Relaxed surfaces of Sc3ZrP4 (P63/mmc)

Miller indices refer to the conventional cell with roughly a = 3.7 Å, c = 25.5 Å. A slab's termination, or an adsorbate's site, needn't be the most stable one. Unless it was free, the lattice is the bulk crystal's, which may come from another functional.

A (1 1 -2 16) slab with O added as an adsorbate (1 O, 64 P, 48 Sc and 16 Zr atoms), relaxed in RPBE with the first 64 atoms held:
129
Lattice="6.5129 0 0 0 39.074 0 0 0 23.4365" pbc="T T F"
P 2.04 1.254 6.113
P 4.096 6.208 6.089
P 4.472 20.791 6.113
P 2.417 25.745 6.089
P 6.226 11.077 6.192
P 6.415 15.825 6.239
P 0.286 30.614 6.192
P 0.098 35.362 6.239
Sc 2.993 3.783 6.369
Sc 3.52 23.32 6.369
Sc 5.079 8.645 6.482
Sc 5.518 18.41 6.456
Sc 1.434 28.182 6.482
Sc 0.995 37.947 6.456
Zr 0.76 13.476 6.613
Zr 5.753 33.013 6.613
P 0.893 4.671 7.31
P 5.62 24.208 7.31
P 2.982 9.578 7.408
P 3.08 14.231 7.407
P 1.132 19.24 7.403
P 3.531 29.115 7.408
P 3.433 33.768 7.407
P 5.381 38.777 7.403
Sc 0.025 2.146 7.517
Sc 6.488 21.683 7.517
Sc 2.102 7.061 7.551
Sc 1.972 16.739 7.646
Sc 4.411 26.598 7.551
Sc 4.541 36.276 7.646
Zr 4.225 11.892 7.742
Zr 2.288 31.429 7.742
Sc 3.2 0.757 8.499
P 4.26 3.183 8.517
Sc 5.259 5.662 8.463
Sc 3.313 20.294 8.499
P 2.253 22.72 8.517
Sc 1.254 25.199 8.463
P 6.373 8.063 8.597
P 4.263 17.797 8.618
P 0.14 27.6 8.597
P 2.25 37.334 8.618
Zr 0.888 10.522 8.7
Sc 5.296 15.396 8.695
Zr 5.625 30.059 8.7
Sc 1.217 34.933 8.695
P 6.336 12.976 8.899
P 0.177 32.513 8.899
Sc 2.009 4.196 9.73
Sc 4.504 23.733 9.73
P 1.018 1.711 9.844
P 3.121 6.604 9.837
P 5.495 21.248 9.844
P 3.392 26.141 9.837
Zr 4.188 9.064 9.896
Sc 0.029 18.818 9.865
Zr 2.325 28.601 9.896
Sc 6.484 38.355 9.865
Sc 2.067 13.902 9.988
P 0.994 16.342 9.977
Sc 4.446 33.439 9.988
P 5.519 35.879 9.977
P 3.065 11.463 10.057
P 3.448 31 10.057
Sc 5.327 2.74 10.947
P 6.323 5.175 10.879
P 2.265 19.801 10.926
Sc 1.217 22.265 10.947
P 4.253 0.3 10.959
Zr 0.933 7.574 11.04
P 0.176 24.719 11
Zr 5.609 27.152 11.018
P 6.378 10.029 11.1
P 4.272 14.909 11.086
Sc 3.229 17.341 11.072
P 0.15 29.595 11.1
P 2.246 34.477 11.091
Sc 3.29 36.901 11.071
Sc 5.266 12.433 11.208
Sc 1.259 31.995 11.202
P 3.084 3.666 12.038
Sc 2.043 1.25 12.241
Zr 4.147 6.12 12.236
P 3.426 23.24 12.162
P 3.116 8.575 12.339
P 5.463 18.349 12.312
Sc 4.424 20.782 12.264
Zr 2.409 25.695 12.259
P 3.427 28.144 12.332
P 1.013 37.926 12.318
P 0.997 13.445 12.418
Sc 6.442 15.873 12.447
P 5.523 33.015 12.417
Sc 0.065 35.433 12.435
Sc 2 10.973 12.476
Sc 4.529 30.548 12.467
Zr 0.973 4.751 13.195
P 0.156 21.675 13.232
Sc 1.278 19.376 13.265
Sc 5.235 38.984 13.289
Sc 5.359 9.574 13.387
Sc 3.28 14.475 13.42
Sc 1.183 29.173 13.382
Sc 3.245 34.053 13.417
P 6.341 2.414 13.529
P 6.239 7.058 13.532
P 2.124 16.88 13.516
P 0.299 26.684 13.469
P 4.398 36.489 13.533
P 4.15 11.955 13.626
Zr 5.809 24.206 13.622
P 2.386 31.541 13.628
Zr 4.022 3.17 14.325
Sc 1.822 7.997 14.457
Sc 4.203 17.794 14.494
Zr 2.198 22.783 14.451
Sc 4.72 27.6 14.459
Sc 2.27 37.319 14.481
Sc 6.241 12.863 14.572
Sc 0.281 32.43 14.568
P 3.163 0.824 14.698
P 2.972 5.566 14.746
P 3.238 20.35 14.727
P 3.623 25.196 14.677
P 0.839 10.429 14.849
P 5.282 15.383 14.824
P 5.7 30.017 14.847
P 1.228 34.945 14.825
O 0.617 23.844 15.073

A (1 1 -2 16) slab with O added as an adsorbate (1 O, 64 P, 48 Sc and 16 Zr atoms), relaxed in RPBE with the first 64 atoms held:
129
Lattice="6.5129 0 0 0 39.074 0 0 0 23.4365" pbc="T T F"
P 2.04 1.254 6.113
P 4.096 6.208 6.089
P 4.472 20.791 6.113
P 2.417 25.745 6.089
P 6.226 11.077 6.192
P 6.415 15.825 6.239
P 0.286 30.614 6.192
P 0.098 35.362 6.239
Sc 2.993 3.783 6.369
Sc 3.52 23.32 6.369
Sc 5.079 8.645 6.482
Sc 5.518 18.41 6.456
Sc 1.434 28.182 6.482
Sc 0.995 37.947 6.456
Zr 0.76 13.476 6.613
Zr 5.753 33.013 6.613
P 0.893 4.671 7.31
P 5.62 24.208 7.31
P 2.982 9.578 7.408
P 3.08 14.231 7.407
P 1.132 19.24 7.403
P 3.531 29.115 7.408
P 3.433 33.768 7.407
P 5.381 38.777 7.403
Sc 0.025 2.146 7.517
Sc 6.488 21.683 7.517
Sc 2.102 7.061 7.551
Sc 1.972 16.739 7.646
Sc 4.411 26.598 7.551
Sc 4.541 36.276 7.646
Zr 4.225 11.892 7.742
Zr 2.288 31.429 7.742
Sc 3.2 0.757 8.499
P 4.26 3.183 8.517
Sc 5.259 5.662 8.463
Sc 3.313 20.294 8.499
P 2.253 22.72 8.517
Sc 1.254 25.199 8.463
P 6.373 8.063 8.597
P 4.263 17.797 8.618
P 0.14 27.6 8.597
P 2.25 37.334 8.618
Zr 0.888 10.522 8.7
Sc 5.296 15.396 8.695
Zr 5.625 30.059 8.7
Sc 1.217 34.933 8.695
P 6.336 12.976 8.899
P 0.177 32.513 8.899
Sc 2.009 4.196 9.73
Sc 4.504 23.733 9.73
P 1.018 1.711 9.844
P 3.121 6.604 9.837
P 5.495 21.248 9.844
P 3.392 26.141 9.837
Zr 4.188 9.064 9.896
Sc 0.029 18.818 9.865
Zr 2.325 28.601 9.896
Sc 6.484 38.355 9.865
Sc 2.067 13.902 9.988
P 0.994 16.342 9.977
Sc 4.446 33.439 9.988
P 5.519 35.879 9.977
P 3.065 11.463 10.057
P 3.448 31 10.057
Sc 5.328 2.74 10.946
P 6.324 5.174 10.879
P 2.27 19.799 10.945
Sc 1.207 22.223 10.937
P 0.211 24.726 10.915
P 4.254 0.304 10.958
Zr 0.933 7.572 11.039
Zr 5.573 27.18 10.993
P 6.379 10.026 11.1
P 4.275 14.901 11.086
Sc 3.232 17.327 11.072
P 0.139 29.614 11.087
P 2.246 34.486 11.09
Sc 3.29 36.907 11.069
Sc 5.268 12.427 11.207
Sc 1.257 32.014 11.198
P 3.086 3.667 12.037
P 3.482 23.189 12.065
Sc 2.044 1.253 12.24
Zr 4.149 6.118 12.235
P 3.118 8.57 12.338
P 5.493 18.32 12.305
Sc 4.483 20.724 12.281
P 1.013 37.932 12.316
P 1.003 13.431 12.415
Sc 6.454 15.854 12.445
P 3.388 28.107 12.373
P 5.517 33.023 12.416
Sc 0.064 35.443 12.433
Sc 2.003 10.965 12.475
Zr 2.349 25.616 12.538
Sc 4.511 30.553 12.476
Zr 0.975 4.75 13.194
Sc 1.303 19.387 13.298
Sc 5.237 38.992 13.288
Sc 5.361 9.568 13.386
Sc 3.283 14.464 13.419
P 0.174 21.737 13.406
Zr 5.861 24.288 13.353
P 0.224 26.866 13.362
Sc 1.175 29.252 13.379
Sc 3.246 34.079 13.416
P 6.344 2.415 13.529
P 6.241 7.055 13.532
P 2.128 16.87 13.515
P 4.399 36.501 13.534
P 4.153 11.945 13.625
P 2.385 31.581 13.631
O 1.228 24.389 14.142
Zr 4.025 3.174 14.324
Zr 2.461 22.785 14.294
Sc 1.825 7.992 14.456
Sc 4.224 17.759 14.483
Sc 4.723 27.624 14.507
Sc 2.27 37.335 14.48
Sc 6.247 12.848 14.57
Sc 0.274 32.466 14.571
P 3.164 0.831 14.699
P 2.974 5.565 14.747
P 3.33 20.283 14.702
P 5.296 15.354 14.824
P 1.225 34.966 14.827
P 0.843 10.419 14.85
P 3.945 25.137 14.852
P 5.685 30.063 14.86

A (1 1 -2 16) slab (64 P, 48 Sc and 16 Zr atoms), relaxed in RPBE with the first 64 atoms held:
128
Lattice="6.5129 0 0 0 39.074 0 0 0 23.4365" pbc="T T F"
P 2.04 1.254 6.113
P 4.096 6.208 6.089
P 4.472 20.791 6.113
P 2.417 25.745 6.089
P 6.226 11.077 6.192
P 6.415 15.825 6.239
P 0.286 30.614 6.192
P 0.098 35.362 6.239
Sc 2.993 3.783 6.369
Sc 3.52 23.32 6.369
Sc 5.079 8.645 6.482
Sc 5.518 18.41 6.456
Sc 1.434 28.182 6.482
Sc 0.995 37.947 6.456
Zr 0.76 13.476 6.613
Zr 5.753 33.013 6.613
P 0.893 4.671 7.31
P 5.62 24.208 7.31
P 2.982 9.578 7.408
P 3.08 14.231 7.407
P 1.132 19.24 7.403
P 3.531 29.115 7.408
P 3.433 33.768 7.407
P 5.381 38.777 7.403
Sc 0.025 2.146 7.517
Sc 6.488 21.683 7.517
Sc 2.102 7.061 7.551
Sc 1.972 16.739 7.646
Sc 4.411 26.598 7.551
Sc 4.541 36.276 7.646
Zr 4.225 11.892 7.742
Zr 2.288 31.429 7.742
Sc 3.2 0.757 8.499
P 4.26 3.183 8.517
Sc 5.259 5.662 8.463
Sc 3.313 20.294 8.499
P 2.253 22.72 8.517
Sc 1.254 25.199 8.463
P 6.373 8.063 8.597
P 4.263 17.797 8.618
P 0.14 27.6 8.597
P 2.25 37.334 8.618
Zr 0.888 10.522 8.7
Sc 5.296 15.396 8.695
Zr 5.625 30.059 8.7
Sc 1.217 34.933 8.695
P 6.336 12.976 8.899
P 0.177 32.513 8.899
Sc 2.009 4.196 9.73
Sc 4.504 23.733 9.73
P 1.018 1.711 9.844
P 3.121 6.604 9.837
P 5.495 21.248 9.844
P 3.392 26.141 9.837
Zr 4.188 9.064 9.896
Sc 0.029 18.818 9.865
Zr 2.325 28.601 9.896
Sc 6.484 38.355 9.865
Sc 2.067 13.902 9.988
P 0.994 16.342 9.977
Sc 4.446 33.439 9.988
P 5.519 35.879 9.977
P 3.065 11.463 10.057
P 3.448 31 10.057
Sc 5.324 2.734 10.948
P 6.321 5.173 10.88
Sc 1.189 22.271 10.948
P 0.192 24.71 10.88
P 4.25 0.293 10.96
Zr 0.932 7.574 11.04
P 2.263 19.83 10.961
Zr 5.581 27.111 11.04
P 6.377 10.031 11.101
P 4.274 14.924 11.093
Sc 3.228 17.353 11.072
P 0.135 29.569 11.1
P 2.239 34.462 11.092
Sc 3.285 36.89 11.072
Sc 5.266 12.439 11.206
Sc 1.247 31.976 11.206
P 3.08 3.659 12.038
P 3.433 23.197 12.038
Sc 2.038 1.24 12.242
Zr 4.145 6.115 12.236
Sc 4.473 20.776 12.241
Zr 2.368 25.653 12.237
P 3.116 8.574 12.339
P 5.506 18.376 12.319
P 3.397 28.111 12.338
P 1.007 37.913 12.319
P 1.003 13.453 12.42
Sc 6.457 15.878 12.437
P 5.51 32.99 12.42
Sc 0.056 35.415 12.438
Sc 2.001 10.973 12.473
Sc 4.511 30.511 12.473
Zr 0.97 4.745 13.195
Zr 5.544 24.282 13.195
Sc 1.284 19.434 13.291
Sc 5.228 38.971 13.29
Sc 5.358 9.575 13.385
Sc 3.282 14.488 13.419
Sc 1.155 29.112 13.385
Sc 3.231 34.026 13.419
P 6.336 2.406 13.529
P 6.237 7.057 13.53
P 2.124 16.932 13.533
P 0.176 21.943 13.532
P 0.275 26.594 13.529
P 4.389 36.47 13.533
P 4.149 11.965 13.625
P 2.363 31.502 13.625
Zr 4.016 3.159 14.324
Zr 2.497 22.696 14.324
Sc 1.822 7.991 14.454
Sc 4.252 17.761 14.48
Sc 4.69 27.529 14.453
Sc 2.261 37.298 14.48
Sc 6.249 12.852 14.567
Sc 0.264 32.39 14.568
P 3.158 0.811 14.698
P 2.969 5.559 14.745
P 3.354 20.346 14.699
P 3.545 25.097 14.744
P 0.84 10.427 14.848
P 5.297 15.381 14.825
P 5.673 29.964 14.847
P 1.216 34.918 14.824
